Relaxed crystal structures

Y3Pt5Cu2 (P4/mbm), relaxed in r2SCAN:
{"group": "P4/mbm", "cell": {"a": 9.556, "c": 3.921}, "sites": [["Y", "2a", 0, 0, 0], ["Y", "4g", 0.1754, 0.6754, 0], ["Pt", "2c", 0, 0.5, 0.5], ["Pt", "8j", 0.0723, 0.215, 0.5], ["Cu", "4g", 0.3816, 0.8816, 0]]}

La3Pt2Si3 (Cmcm), relaxed in r2SCAN:
{"group": "Cmcm", "cell": {"a": 4.284, "b": 11.163, "c": 15.604}, "sites": [["La", "4c", 0, 0.0691, 0.25], ["La", "8f", 0, 0.355, 0.0934], ["Pt", "8f", 0, 0.3588, 0.6179], ["Si", "4c", 0, 0.7761, 0.25], ["Si", "8f", 0, 0.0798, 0.0503]]}
